Relaxed point defects in AgYSe2 (P-421m)

Each is one defect in a periodic cell, named by the atoms that it adds and removes. Nearby atoms may have rearranged, and its site needn't be the most stable one. Unless it was free, the lattice is the bulk crystal's, which may come from another functional.

One Se vacancy (Ag12Se23Y12, charge +2), loosely relaxed in r2SCAN:
47
Lattice="6.7815 6.7815 0 -6.7815 6.7815 0 0 0 12.8417" pbc="T T T"
Ag 3.367 10.183 0.08
Ag 0.006 13.534 0.109
Y -0.25 3.129 1.034
Y -0.047 10.125 0.957
Se 4.578 7.974 1.158
Se -2.068 8.145 1.188
Se -4.797 5.368 1.27
Se 1.38 2.062 3.106
Se -1.316 4.774 3.096
Se 1.41 8.756 3.079
Se -1.402 11.59 3.087
Y -3.386 6.782 3.377
Y 3.486 6.873 3.58
Ag -3.39 3.413 4.294
Ag -6.757 6.787 4.329
Ag 0.018 6.811 4.294
Ag -3.35 10.187 4.274
Y 0.045 3.433 5.245
Y -0.007 10.163 5.196
Se -4.753 5.406 5.477
Se 2.049 5.426 5.465
Se -2.021 8.152 5.46
Se 4.802 8.207 5.543
Se 1.397 2.053 7.418
Se -1.329 4.796 7.414
Se 1.352 8.786 7.371
Se -1.374 11.526 7.376
Y 3.377 6.762 7.619
Y -3.375 6.795 7.653
Ag -3.432 3.455 8.453
Ag -6.727 6.744 8.476
Ag -0.015 6.818 8.595
Ag -3.354 10.162 8.577
Y 0.047 3.438 9.513
Y -0.008 10.152 9.471
Se 4.815 8.226 9.609
Se -4.777 5.388 9.754
Se 2.045 5.428 9.761
Se -2.045 8.132 9.849
Y 3.521 6.906 11.627
Se 1.408 8.801 11.694
Se -1.348 11.592 11.678
Se 1.299 2.039 11.768
Se -1.33 4.702 11.779
Y -3.497 6.672 11.959
Ag -3.174 9.902 12.324
Ag -0.282 7.001 12.408

One Se vacancy (Ag12Se23Y12, charge -2), loosely relaxed in r2SCAN:
47
Lattice="6.7815 6.7815 0 -6.7815 6.7815 0 0 0 12.8417" pbc="T T T"
Y 0.012 9.976 0.85
Y 0.025 3.374 0.872
Ag 3.036 4.209 1.093
Se -4.778 5.354 1.107
Ag 0.861 6.449 1.129
Se 4.715 8.123 1.107
Se -2.106 8.159 1.117
Se -1.268 11.558 3.043
Se 1.314 1.974 3.073
Se -1.331 4.751 3.054
Y 3.222 6.611 3.067
Y -3.399 6.752 3.217
Se 1.436 8.916 3.161
Ag 3.405 3.41 4.03
Ag 0.028 6.834 4.117
Ag -3.328 3.478 4.31
Ag -0.001 13.553 4.305
Y -0.052 3.325 5.194
Y -0.003 10.208 5.187
Se 4.667 8.075 5.322
Se -2.034 8.159 5.349
Se 1.983 5.356 5.368
Se -4.75 5.451 5.469
Se 1.341 8.807 7.349
Se -1.394 11.537 7.348
Se 1.331 2.022 7.37
Se -1.367 4.735 7.368
Y 3.352 6.767 7.543
Y -3.365 6.819 7.566
Ag -0.014 6.791 8.542
Ag 3.385 10.143 8.542
Ag -3.4 10.158 8.533
Ag 6.735 6.779 8.562
Y -0.008 10.211 9.536
Y -0.063 3.336 9.557
Se 1.988 5.376 9.674
Se -4.728 5.455 9.651
Se 4.676 8.07 9.725
Se -2.028 8.159 9.707
Se 1.402 8.823 11.53
Se 1.403 2.036 11.658
Se -1.303 4.829 11.677
Se -1.381 11.5 11.674
Y -3.382 6.778 11.894
Y 3.226 6.628 11.994
Ag 6.758 6.791 12.65
Ag -3.337 3.389 12.656

One Se vacancy (Ag12Se23Y12, charge -1, atomic moments summing to 0.6 μB), loosely relaxed in r2SCAN:
47
Lattice="6.7815 6.7815 0 -6.7815 6.7815 0 0 0 12.8417" pbc="T T T"
Y -0.059 10.149 0.818
Y -0.038 3.264 0.853
Ag 3.13 4.226 1.067
Se -4.775 5.41 1.091
Se 4.692 8.095 1.097
Se -2.229 8.335 1.112
Ag 1.056 6.132 1.29
Se -1.353 4.759 3
Se 1.388 8.835 3.022
Se 1.314 2.02 3.09
Se -1.326 11.563 3.088
Y -3.392 6.791 3.209
Y 3.375 6.735 3.269
Ag 0.026 6.787 4.1
Ag -3.384 3.424 4.182
Ag 3.378 3.401 4.153
Ag -0.011 0.01 4.341
Y -0.051 3.397 5.184
Y 0.019 10.158 5.18
Se -4.744 5.418 5.4
Se 1.998 5.401 5.398
Se -2.018 8.138 5.351
Se 4.691 8.146 5.392
Se 1.356 8.785 7.347
Se 1.314 2.037 7.361
Se -1.38 4.753 7.357
Se -1.36 11.508 7.351
Y 3.378 6.743 7.6
Y -3.404 6.803 7.559
Ag 3.377 3.379 8.517
Ag -0.013 6.776 8.543
Ag 6.754 6.772 8.542
Ag 3.38 10.156 8.532
Y -0.068 3.378 9.541
Y 0.023 10.151 9.525
Se -4.736 5.417 9.672
Se 1.989 5.376 9.687
Se 4.694 8.111 9.723
Se -2.033 8.152 9.671
Se 1.383 2.045 11.624
Se -1.396 11.531 11.587
Se -1.29 4.831 11.726
Se 1.3 8.7 11.679
Y 3.304 6.672 11.905
Y -3.359 6.818 11.872
Ag 6.768 6.779 12.642
Ag 3.376 10.166 12.595

One Ag vacancy (Ag11Se24Y12, charge -1), relaxed in r2SCAN:
47
Lattice="6.7815 6.7815 0 -6.7815 6.7815 0 0 0 12.8417" pbc="T T T"
Ag 0.002 6.785 0.008
Ag -3.385 3.396 0.13
Y 0.002 3.34 0.905
Y 0.004 10.215 0.906
Se -4.783 5.431 1.145
Se 4.783 8.135 1.149
Se 2.021 5.396 1.18
Se -2.019 8.166 1.176
Se 1.372 2.016 3.101
Se -1.334 4.754 3.109
Se 1.342 8.812 3.112
Se -1.36 11.553 3.101
Y -3.399 6.745 3.291
Y 3.407 6.815 3.294
Ag 3.397 3.397 4.248
Ag -0.005 0.011 4.281
Ag -3.387 3.396 4.25
Ag -0.003 6.785 4.285
Y 0.023 3.392 5.209
Y -0.018 10.165 5.211
Se -4.758 5.407 5.449
Se 2.047 5.426 5.446
Se -2.046 8.14 5.449
Se 4.755 8.161 5.455
Se 1.37 2.015 7.384
Se -1.346 4.748 7.386
Se 1.357 8.821 7.387
Se -1.364 11.553 7.383
Y -3.386 6.758 7.626
Y 3.388 6.8 7.627
Ag 0 0.005 8.591
Ag -3.383 3.396 8.56
Ag 3.394 3.4 8.55
Ag -0.001 6.79 8.575
Y 0.036 3.379 9.537
Y -0.032 10.182 9.54
Se -4.758 5.407 9.737
Se 2.039 5.439 9.727
Se -2.04 8.133 9.725
Se 4.759 8.157 9.738
Se 1.347 1.999 11.685
Se -1.365 4.768 11.66
Se 1.375 8.799 11.661
Se -1.337 11.568 11.688
Y -3.433 6.781 11.934
Y 3.44 6.778 11.938
Ag 3.396 3.395 12.686

One Y vacancy (Ag12Se24Y11, charge -3), relaxed in r2SCAN:
47
Lattice="6.7815 6.7815 0 -6.7815 6.7815 0 0 0 12.8417" pbc="T T T"
Ag 0.059 0.17 0.041
Ag 3.252 3.335 0.008
Ag -3.243 3.463 0.016
Ag -0.06 6.64 0.035
Y -0.001 10.168 0.945
Se -4.772 5.404 1.191
Se 2.016 5.396 1.168
Se -2.02 8.162 1.194
Se 4.756 8.17 1.168
Se 1.39 1.988 3.08
Se -1.393 4.79 3.073
Y 3.391 6.779 3.189
Se 1.347 8.818 3.152
Se -1.345 11.526 3.151
Y -3.393 6.776 3.389
Ag 0.034 0.039 4.279
Ag -3.351 3.436 4.254
Ag 3.351 3.353 4.253
Ag -0.046 6.742 4.274
Y -0.005 3.39 5.061
Y -0.001 10.167 5.241
Se 2.036 5.423 5.429
Se 4.737 8.141 5.433
Se -4.77 5.394 5.522
Se -2.015 8.166 5.518
Se 1.351 2.039 7.341
Se -1.347 4.751 7.343
Se 1.358 8.805 7.41
Se -1.356 11.543 7.408
Y 3.389 6.779 7.596
Y -3.393 6.78 7.658
Ag 3.358 3.387 8.547
Ag 0.022 0.041 8.579
Ag -3.35 3.404 8.553
Ag -0.025 6.758 8.588
Y -0.003 3.39 9.573
Y -0.002 10.17 9.554
Se -4.772 5.387 9.713
Se 2.048 5.438 9.722
Se 4.73 8.125 9.723
Se -2.017 8.18 9.715
Se 1.451 1.938 11.474
Se -1.447 4.852 11.475
Se 1.356 8.807 11.705
Se -1.351 11.545 11.707
Y -3.393 6.779 11.93
Y 3.389 6.779 12.033

One interstitial Se atom (Ag12Se25Y12, charge -2), loosely relaxed in r2SCAN:
49
Lattice="6.7815 6.7815 0 -6.7815 6.7815 0 0 0 12.8417" pbc="T T T"
Ag 0 6.829 0.089
Ag -3.434 10.114 0.075
Y 0.124 10.252 0.87
Y 0.14 3.152 1.048
Se 4.634 8.08 1.031
Se 2.026 5.372 1.192
Se -1.966 8.212 1.215
Se -4.152 4.617 1.33
Se -5.587 7.343 1.361
Se -1.223 4.804 3.125
Se 1.339 8.738 3.078
Se -1.245 11.625 3.071
Y -3.491 6.756 3.209
Y 3.414 6.785 3.297
Se 1.694 2.458 3.569
Ag 0.137 0.204 4.194
Ag -3.375 3.472 4.159
Ag -0.033 6.851 4.282
Ag -3.054 10.502 4.613
Y 0.061 10.153 5.156
Y 0.004 3.572 5.324
Se -4.756 5.436 5.443
Se 4.799 8.229 5.355
Se -2.006 8.155 5.51
Se 2.027 5.62 5.551
Se -1.341 11.575 7.325
Se 1.3 2.051 7.428
Se -1.448 4.815 7.446
Se 1.426 8.88 7.358
Y -3.448 6.837 7.644
Y 3.49 6.903 7.57
Ag -0.064 6.895 8.548
Ag -3.37 10.147 8.517
Ag -6.768 6.773 8.596
Ag -3.4 3.409 8.667
Y -0.064 10.116 9.409
Se 2.03 5.494 9.545
Y -0.029 3.51 9.559
Se -4.807 5.403 9.806
Se -2.094 8.11 9.777
Se 4.786 8.144 9.779
Se 1.489 2.187 11.412
Se 1.265 8.722 11.537
Se -1.541 11.345 11.516
Se -1.27 4.825 11.727
Y 3.248 6.666 11.854
Y -3.64 6.718 12.196
Ag 3.543 9.898 12.249
Ag 6.45 6.524 12.447

One interstitial Se atom (Ag12Se25Y12, charge -1, atomic moments summing to 0.7 μB), loosely relaxed in r2SCAN:
49
Lattice="6.7815 6.7815 0 -6.7815 6.7815 0 0 0 12.8417" pbc="T T T"
Ag 0.026 6.91 0.19
Ag -3.315 10.237 0.229
Y 0.041 3.201 1.007
Y 0.206 10.528 0.976
Se -5.695 6.601 1.124
Se 4.722 8.057 1.079
Se -3.865 4.595 1.255
Se 1.976 5.385 1.272
Se -2.002 8.223 1.26
Se 1.339 8.841 3.119
Se -1.21 4.805 3.177
Y -3.52 6.713 3.195
Se -1.354 11.607 3.177
Se 1.456 2.22 3.339
Y 3.376 6.842 3.337
Ag -3.347 3.466 4.252
Ag 0.006 6.885 4.285
Ag 0.034 0.109 4.356
Ag 3.503 3.522 4.447
Y -0.026 10.157 5.234
Y -0.001 3.498 5.302
Se -4.772 5.414 5.467
Se 2.023 5.519 5.515
Se -2.06 8.132 5.464
Se 4.745 8.222 5.455
Se 1.33 2.037 7.423
Se -1.411 4.808 7.435
Se 1.354 8.847 7.408
Se -1.371 11.57 7.408
Y -3.416 6.824 7.637
Y 3.398 6.838 7.583
Ag -3.451 3.467 8.546
Ag -0.002 0.004 8.59
Ag -0.064 6.858 8.609
Ag -3.379 10.155 8.568
Y -0.004 3.468 9.533
Y -0.067 10.135 9.53
Se 2.029 5.486 9.631
Se 4.691 8.189 9.745
Se -4.786 5.424 9.809
Se -2.083 8.123 9.804
Se 1.566 2.284 11.549
Ag -0.236 0.334 11.555
Se -1.454 11.502 11.644
Se -1.163 4.881 11.692
Se 1.304 8.818 11.68
Y 3.22 6.661 11.941
Ag -2.998 3.024 12.106
Y -3.47 6.727 12.118

One interstitial Ag atom (Ag13Se24Y12, charge +1), relaxed in r2SCAN:
49
Lattice="6.7815 6.7815 0 -6.7815 6.7815 0 0 0 12.8417" pbc="T T T"
Ag 0.022 6.832 0.059
Ag 3.307 3.364 0.219
Y 0.02 10.197 0.946
Y -0.059 3.461 0.96
Se -4.658 5.398 1.109
Se 2.003 5.444 1.237
Se -1.996 8.185 1.249
Se 4.638 8.253 1.168
Ag 0.023 0.086 1.635
Se 1.347 2.07 3.139
Se -1.384 4.806 3.131
Se 1.349 8.848 3.119
Se -1.357 11.592 3.127
Y -3.412 6.802 3.366
Y 3.375 6.846 3.377
Ag -3.409 3.433 4.27
Ag -0.005 6.827 4.294
Ag 3.393 3.454 4.368
Ag -0.023 0.053 4.514
Y 0.01 10.193 5.243
Y -0.04 3.454 5.252
Se -4.749 5.44 5.486
Se 2.014 5.451 5.478
Se -2.039 8.2 5.454
Se 4.712 8.211 5.502
Se 1.348 2.05 7.389
Se -1.38 4.811 7.408
Se 1.366 8.833 7.392
Se -1.35 11.596 7.394
Y -3.386 6.842 7.615
Y 3.38 6.8 7.66
Ag -3.363 3.373 8.507
Ag 3.379 3.45 8.519
Ag 0.007 0.042 8.621
Ag 0.013 6.817 8.58
Y 0.004 3.423 9.493
Y 0.001 10.214 9.493
Se -2.023 8.209 9.694
Se -4.697 5.432 9.754
Se 2.014 5.436 9.752
Se 4.745 8.174 9.781
Se 1.365 2.095 11.707
Se -1.322 4.845 11.654
Se 1.343 8.815 11.656
Se -1.501 11.425 11.676
Ag 0.277 13.275 11.662
Y 3.353 6.771 11.927
Y -3.272 6.908 11.898
Ag -3.36 3.418 12.588

One interstitial Y atom (Ag12Se24Y13, charge +3), loosely relaxed in r2SCAN:
49
Lattice="6.7815 6.7815 0 -6.7815 6.7815 0 0 0 12.8417" pbc="T T T"
Ag 3.377 3.405 0.463
Y -0.145 3.696 1.029
Y 0.143 9.925 1.02
Y 0.005 0.025 1.136
Se -4.538 5.244 1.229
Se 2.01 5.496 1.229
Se -2.006 8.12 1.239
Se 4.543 8.372 1.214
Se 1.223 1.929 3.039
Se -1.224 11.687 3.041
Se -1.383 4.808 3.274
Se 1.388 8.818 3.269
Y -3.378 6.782 3.445
Y 3.378 6.835 3.435
Ag 3.418 3.435 4.228
Ag -3.391 3.421 4.424
Ag -0.004 6.824 4.4
Ag 0.002 0.027 4.531
Y -0.03 3.398 5.312
Y 0.031 10.22 5.307
Se 2.043 5.352 5.423
Se -2.049 8.269 5.439
Se -4.722 5.452 5.578
Se 4.719 8.165 5.57
Se 1.457 2.112 7.41
Se -1.452 11.507 7.413
Se -1.297 4.811 7.479
Se 1.306 8.821 7.477
Y 3.265 6.723 7.646
Y -3.279 6.887 7.661
Ag -0.061 0.075 7.881
Ag -3.378 3.418 8.378
Ag 3.391 3.421 8.737
Ag -0.005 6.825 8.687
Y 0.021 3.333 9.543
Y -0.019 10.285 9.546
Se -4.686 5.451 9.707
Se 4.693 8.159 9.703
Se 2.013 5.367 9.849
Se -2.02 8.26 9.858
Ag 0.017 0.027 10.683
Se -1.331 4.825 11.594
Se 1.335 8.787 11.594
Y -3.343 6.812 11.897
Y 3.345 6.797 11.89
Se 1.235 1.93 12.042
Se -1.23 11.696 12.034
Ag -3.394 3.422 12.47
Ag -0.005 6.81 12.803

One interstitial Y atom (Ag12Se24Y13, charge +2, atomic moments summing to 0.7 μB), relaxed in r2SCAN:
49
Lattice="6.7815 6.7815 0 -6.7815 6.7815 0 0 0 12.8417" pbc="T T T"
Ag 3.379 3.41 0.478
Y -0.163 3.561 1.033
Y 0.172 10.05 1.026
Y 0.006 0.025 1.109
Se -4.493 5.262 1.223
Se 1.983 5.459 1.248
Se 4.496 8.356 1.218
Se -1.976 8.167 1.256
Se 1.233 1.935 3.076
Se -1.237 11.681 3.066
Se -1.362 4.817 3.26
Se 1.38 8.809 3.263
Y -3.376 6.796 3.411
Y 3.377 6.819 3.407
Ag 3.405 3.427 4.229
Ag -3.383 3.429 4.386
Ag -0.005 6.824 4.405
Ag -0.009 0.025 4.531
Y -0.028 3.397 5.296
Y 0.031 10.217 5.291
Se 2.042 5.35 5.442
Se -2.052 8.267 5.457
Se -4.717 5.453 5.566
Se 4.711 8.172 5.564
Se 1.452 2.114 7.417
Se -1.44 11.509 7.414
Se -1.307 4.804 7.474
Se 1.308 8.821 7.476
Y 3.27 6.727 7.647
Y -3.29 6.878 7.659
Ag -0.066 0.083 7.88
Ag -3.385 3.419 8.403
Ag 3.399 3.425 8.737
Ag -0.005 6.817 8.684
Y 0.019 3.337 9.558
Y -0.019 10.281 9.563
Se -4.679 5.452 9.717
Se 4.691 8.162 9.711
Se 2.012 5.372 9.84
Se -2.021 8.249 9.845
Ag 0.019 0.026 10.69
Se -1.32 4.826 11.607
Se 1.324 8.783 11.602
Y -3.341 6.834 11.941
Y 3.342 6.779 11.93
Se 1.273 1.957 11.969
Se -1.265 11.669 11.971
Ag -3.396 3.42 12.453
Ag -0.005 6.81 12.83

Se in place of one Ag atom (Ag11Se25Y12, charge +3), relaxed in r2SCAN:
48
Lattice="6.7815 6.7815 0 -6.7815 6.7815 0 0 0 12.8417" pbc="T T T"
Ag -0.006 6.787 0.013
Ag 3.404 3.406 0.223
Se -4.8 5.4 1.02
Se 4.819 8.151 1.006
Y 0.004 3.533 1.067
Se 2.047 5.481 1.15
Y 0.001 10.033 1.055
Se -2.053 8.097 1.164
Se 1.328 2.027 3.105
Se -1.437 4.809 3.111
Se 1.433 8.766 3.11
Se -1.337 11.54 3.091
Y 3.441 6.748 3.395
Y -3.444 6.821 3.406
Ag -0.003 6.787 4.322
Ag -3.388 10.174 4.273
Ag 3.394 10.163 4.265
Ag -6.766 6.768 4.352
Y -0.018 3.414 5.231
Y 0.012 10.157 5.232
Se 2.023 5.415 5.432
Se -2.03 8.16 5.441
Se -4.749 5.391 5.463
Se 4.763 8.158 5.458
Se 1.36 2.015 7.365
Se -1.36 4.777 7.418
Se 1.352 8.798 7.421
Se -1.369 11.557 7.365
Y -3.384 6.795 7.609
Y 3.375 6.774 7.603
Ag -3.402 3.409 8.527
Ag 6.767 6.791 8.523
Ag -3.386 10.158 8.466
Ag 0.011 6.777 8.608
Y -0.036 3.332 9.44
Y 0.023 10.237 9.435
Se 2.008 5.321 9.728
Se -4.768 5.46 9.75
Se 4.743 8.13 9.737
Se -1.999 8.228 9.738
Se -1.316 4.727 11.68
Se 1.319 8.834 11.672
Se 1.388 1.995 11.842
Y -3.255 6.776 11.787
Y 3.256 6.784 11.774
Se -1.369 11.58 11.825
Ag 3.392 10.166 12.605
Se 0.008 0.012 12.816

Se in place of one Ag atom (Ag11Se25Y12, charge +1), relaxed in r2SCAN:
48
Lattice="6.7815 6.7815 0 -6.7815 6.7815 0 0 0 12.8417" pbc="T T T"
Ag 0.028 6.754 0.052
Ag -3.385 10.139 0.061
Se 0.181 0.543 0.261
Y -0.042 10.102 0.881
Y 0.097 3.374 1.09
Se -4.803 5.478 1.07
Se 4.624 8.285 1.095
Se 2.062 5.407 1.208
Se -2.031 8.094 1.196
Se -1.375 4.758 3.107
Se 1.393 8.805 3.053
Se -1.325 11.573 3.055
Se 1.423 2.054 3.24
Y -3.384 6.767 3.381
Y 3.405 6.767 3.387
Ag -0.007 0.01 4.315
Ag 0.001 6.804 4.279
Ag -3.301 10.234 4.323
Ag 3.387 10.153 4.259
Y -0.021 3.403 5.247
Y 0.004 10.156 5.193
Se -4.762 5.384 5.448
Se 2.009 5.432 5.458
Se -2.018 8.138 5.464
Se 4.748 8.152 5.472
Se 1.333 2.01 7.383
Se -1.423 4.764 7.365
Se 1.358 8.795 7.383
Se -1.382 11.53 7.367
Y -3.444 6.77 7.61
Y 3.378 6.768 7.633
Ag 3.363 3.384 8.543
Ag 0.016 6.759 8.518
Ag 6.749 6.767 8.567
Ag 3.351 10.162 8.569
Y -0.088 3.402 9.405
Y -0.023 10.174 9.492
Se 1.983 5.363 9.743
Se -2.035 8.122 9.669
Se -4.775 5.423 9.766
Se 4.743 8.136 9.756
Se 1.442 2.031 11.604
Se 1.342 8.73 11.624
Se -1.284 4.699 11.719
Se -1.444 11.397 11.656
Y -3.211 6.72 11.827
Y 3.412 6.686 11.867
Ag 3.287 10.257 12.615

Se in place of one Y atom (Ag12Se25Y11, charge +1), loosely relaxed in r2SCAN:
48
Lattice="6.7815 6.7815 0 -6.7815 6.7815 0 0 0 12.8417" pbc="T T T"
Y 0 10.175 0.904
Se 0.001 3.389 1.01
Se -4.765 5.416 1.184
Se 1.982 5.391 1.162
Se -2.031 8.165 1.189
Se 4.798 8.207 1.157
Se 1.29 2.073 3.074
Se -1.337 4.712 3.052
Se 1.368 8.792 3.077
Se -1.377 11.554 3.083
Y -3.396 6.787 3.302
Y 3.391 6.784 3.385
Ag -3.399 3.41 4.235
Ag 3.368 3.372 4.217
Ag -0.026 6.768 4.236
Ag 0.002 0.011 4.259
Y -0.005 10.166 5.18
Y -0.029 3.42 5.26
Se -4.753 5.423 5.418
Se 2.017 5.413 5.439
Se -2.041 8.141 5.416
Se 4.747 8.167 5.45
Se 1.358 2.022 7.396
Se 1.355 8.801 7.365
Se -1.365 11.533 7.358
Se -1.362 4.764 7.451
Y -3.395 6.783 7.627
Y 3.388 6.777 7.607
Ag 0.006 6.8 8.606
Ag -3.381 10.156 8.55
Ag 3.366 10.171 8.564
Ag 0.004 13.547 8.56
Y 0.019 3.369 9.545
Y -0.001 10.172 9.465
Se 2.036 5.399 9.722
Se 4.765 8.152 9.715
Se -4.743 5.434 9.767
Se -2.049 8.137 9.771
Se 1.364 8.799 11.625
Se -1.355 11.557 11.623
Se -1.299 4.701 11.82
Y 3.395 6.784 11.836
Se 1.321 2.104 11.851
Y -3.389 6.78 11.95
Ag -0.007 6.857 12.83
Ag -3.301 10.21 12.818
Ag 3.316 10.18 12.796
Ag -0.008 13.51 12.828

Se in place of one Y atom (Ag12Se25Y11, charge -1), relaxed in r2SCAN:
48
Lattice="6.7815 6.7815 0 -6.7815 6.7815 0 0 0 12.8417" pbc="T T T"
Ag 3.164 3.324 0.143
Ag -0.046 6.66 0.084
Y 0.032 10.184 0.931
Se 0.151 2.031 1.055
Se -4.693 5.397 1.173
Se 2.075 5.491 1.184
Se -2.029 8.203 1.219
Se 4.526 8.414 1.26
Se -1.332 4.781 3.085
Se 1.337 8.831 3.143
Se -1.315 11.626 3.088
Se 1.377 2.006 3.263
Y 3.341 6.76 3.34
Y -3.309 6.687 3.364
Ag -3.363 3.452 4.242
Ag 3.456 3.508 4.305
Ag -0.062 6.795 4.266
Ag 6.766 6.794 4.419
Y -0.119 3.504 5.221
Y -0.001 10.21 5.221
Se -4.753 5.417 5.507
Se 1.997 5.438 5.475
Se -2.081 8.232 5.455
Se 4.715 8.197 5.459
Se 1.324 2.08 7.332
Se -1.393 4.846 7.392
Se 1.35 8.838 7.382
Se -1.366 11.584 7.385
Y 3.39 6.824 7.631
Y -3.436 6.857 7.645
Ag 3.34 3.45 8.534
Ag 0.009 0.058 8.581
Ag -3.39 3.427 8.573
Ag -0.011 6.835 8.581
Y -0.019 3.463 9.512
Y 0.001 10.211 9.506
Se -4.762 5.438 9.721
Se 2.036 5.476 9.731
Se -2.036 8.24 9.693
Se 4.746 8.179 9.74
Se 1.503 1.971 11.389
Se -1.374 4.861 11.5
Se 1.339 8.808 11.675
Se -1.445 11.508 11.691
Y -3.259 6.797 11.907
Y 3.373 6.788 11.952
Ag 0.228 13.304 12.457
Ag -3.354 3.547 12.635

Se in place of one Y atom (Ag12Se25Y11, charge -3), loosely relaxed in r2SCAN:
48
Lattice="6.7815 6.7815 0 -6.7815 6.7815 0 0 0 12.8417" pbc="T T T"
Ag 0.07 0.104 0.009
Ag 3.146 10.226 0.047
Ag 0.117 6.895 0.366
Y -0.043 10.192 0.966
Se 2.042 5.332 1.196
Se 4.776 8.015 1.223
Se -4.833 5.431 1.304
Se -2.05 8.16 1.279
Se 1.397 1.972 3.123
Se 1.367 8.792 3.144
Se -1.397 4.774 3.156
Y 3.388 6.719 3.238
Se -1.351 11.48 3.204
Y -3.384 6.763 3.473
Ag -3.36 3.407 4.291
Ag -0.03 6.734 4.3
Ag -6.732 6.791 4.306
Ag -3.427 10.091 4.313
Y -0.006 3.35 5.117
Y 0.037 10.128 5.248
Se 4.744 8.113 5.441
Se 2.032 5.384 5.46
Se -4.759 5.369 5.568
Se -1.987 8.147 5.575
Se 1.335 2.011 7.408
Se -1.336 4.725 7.389
Se 1.399 8.795 7.426
Se -1.289 11.554 7.376
Y 3.412 6.737 7.598
Y -3.39 6.768 7.694
Ag 0.026 6.771 8.502
Ag -3.376 10.17 8.459
Ag -3.309 3.353 8.597
Ag -6.697 6.771 8.617
Y -0.011 10.18 9.528
Y -0.054 3.377 9.714
Se 2.14 5.362 9.689
Se 4.742 8.057 9.711
Se -2.045 8.252 9.695
Se -4.695 5.322 9.781
Se -1.026 5.684 11.077
Se 1.541 1.808 11.432
Se 1.337 8.786 11.685
Se -1.364 11.51 11.708
Y -3.389 6.741 12.005
Y 3.377 6.742 12.024
Se -1.16 3.717 12.408
Ag 3.239 3.281 12.83

Se in place of one Y atom (Ag12Se25Y11, charge -2, atomic moments summing to 0.7 μB), relaxed in r2SCAN:
48
Lattice="6.7815 6.7815 0 -6.7815 6.7815 0 0 0 12.8417" pbc="T T T"
Ag 3.321 3.359 0.008
Ag 0.111 6.936 0.35
Ag 3.311 10.008 0.256
Y -0.055 10.212 0.973
Se 2.011 5.341 1.211
Se -4.74 5.397 1.184
Se 4.779 7.947 1.195
Se -2.053 8.188 1.282
Se 1.382 1.959 3.09
Se -1.415 4.777 3.131
Se 1.353 8.813 3.14
Se -1.355 11.51 3.189
Y 3.338 6.711 3.277
Y -3.407 6.758 3.464
Ag -3.366 3.417 4.287
Ag -0.051 6.737 4.292
Ag -6.743 6.803 4.299
Ag -3.444 10.095 4.297
Y -0.024 3.346 5.086
Y 0.008 10.144 5.255
Se 4.726 8.115 5.436
Se 2.011 5.379 5.462
Se -4.781 5.373 5.561
Se -2.011 8.155 5.555
Se 1.323 2.008 7.393
Se -1.357 4.729 7.362
Se 1.377 8.799 7.423
Se -1.319 11.546 7.411
Y 3.394 6.749 7.592
Y -3.406 6.765 7.681
Ag 0.011 6.763 8.523
Ag -3.388 10.14 8.49
Ag -3.338 3.369 8.579
Ag -6.716 6.775 8.63
Y 0.009 10.188 9.541
Y -0.087 3.356 9.613
Se 2.088 5.362 9.67
Se 4.71 8.069 9.726
Se -2.01 8.202 9.713
Se -4.694 5.349 9.809
Se -1.05 5.563 11.163
Se 1.579 1.943 11.41
Se 1.37 8.819 11.721
Se -1.351 11.545 11.702
Y 3.316 6.69 11.991
Y -3.387 6.838 11.989
Se -0.965 3.609 12.474
Ag 0.148 0.189 12.815

Ag in place of one Se atom (Ag13Se23Y12, charge +1), relaxed in r2SCAN:
48
Lattice="6.7815 6.7815 0 -6.7815 6.7815 0 0 0 12.8417" pbc="T T T"
Ag -3.408 3.408 0.065
Ag 3.128 3.689 0.245
Y -0.15 3.189 0.961
Y -0.037 10.164 0.96
Se -4.808 5.417 1.204
Se 4.641 8.036 1.168
Se -2.142 8.246 1.162
Ag 1.609 5.681 1.437
Se 1.368 2.05 3.131
Se -1.347 4.741 3.071
Se 1.431 8.782 3.079
Se -1.341 11.564 3.144
Y -3.389 6.787 3.34
Y 3.534 6.829 3.533
Ag 0.116 6.716 4.062
Ag -3.377 3.391 4.345
Ag -6.749 6.806 4.343
Ag -3.346 10.164 4.305
Y 0.039 3.432 5.245
Y 0.014 10.136 5.235
Se -1.974 8.097 5.426
Se -4.739 5.4 5.461
Se 2.061 5.42 5.48
Se 4.795 8.199 5.557
Se 1.361 2.02 7.409
Se -1.364 4.761 7.411
Se 1.353 8.797 7.414
Se -1.371 11.54 7.381
Y -3.382 6.785 7.633
Y 3.376 6.777 7.674
Ag -3.386 10.163 8.541
Ag -0.036 6.797 8.595
Ag 6.774 6.775 8.572
Ag 3.372 10.179 8.555
Y -0.011 3.386 9.52
Y -0.047 10.174 9.508
Se 1.995 5.395 9.735
Se -4.78 5.404 9.753
Se -2.057 8.146 9.779
Se 4.751 8.16 9.762
Se 1.356 2.05 11.723
Se -1.368 4.748 11.734
Se 1.367 8.812 11.695
Se -1.461 11.484 11.723
Y 3.363 6.766 11.82
Y -3.467 6.769 11.924
Ag -0.226 6.955 12.605
Ag 6.735 6.742 12.783
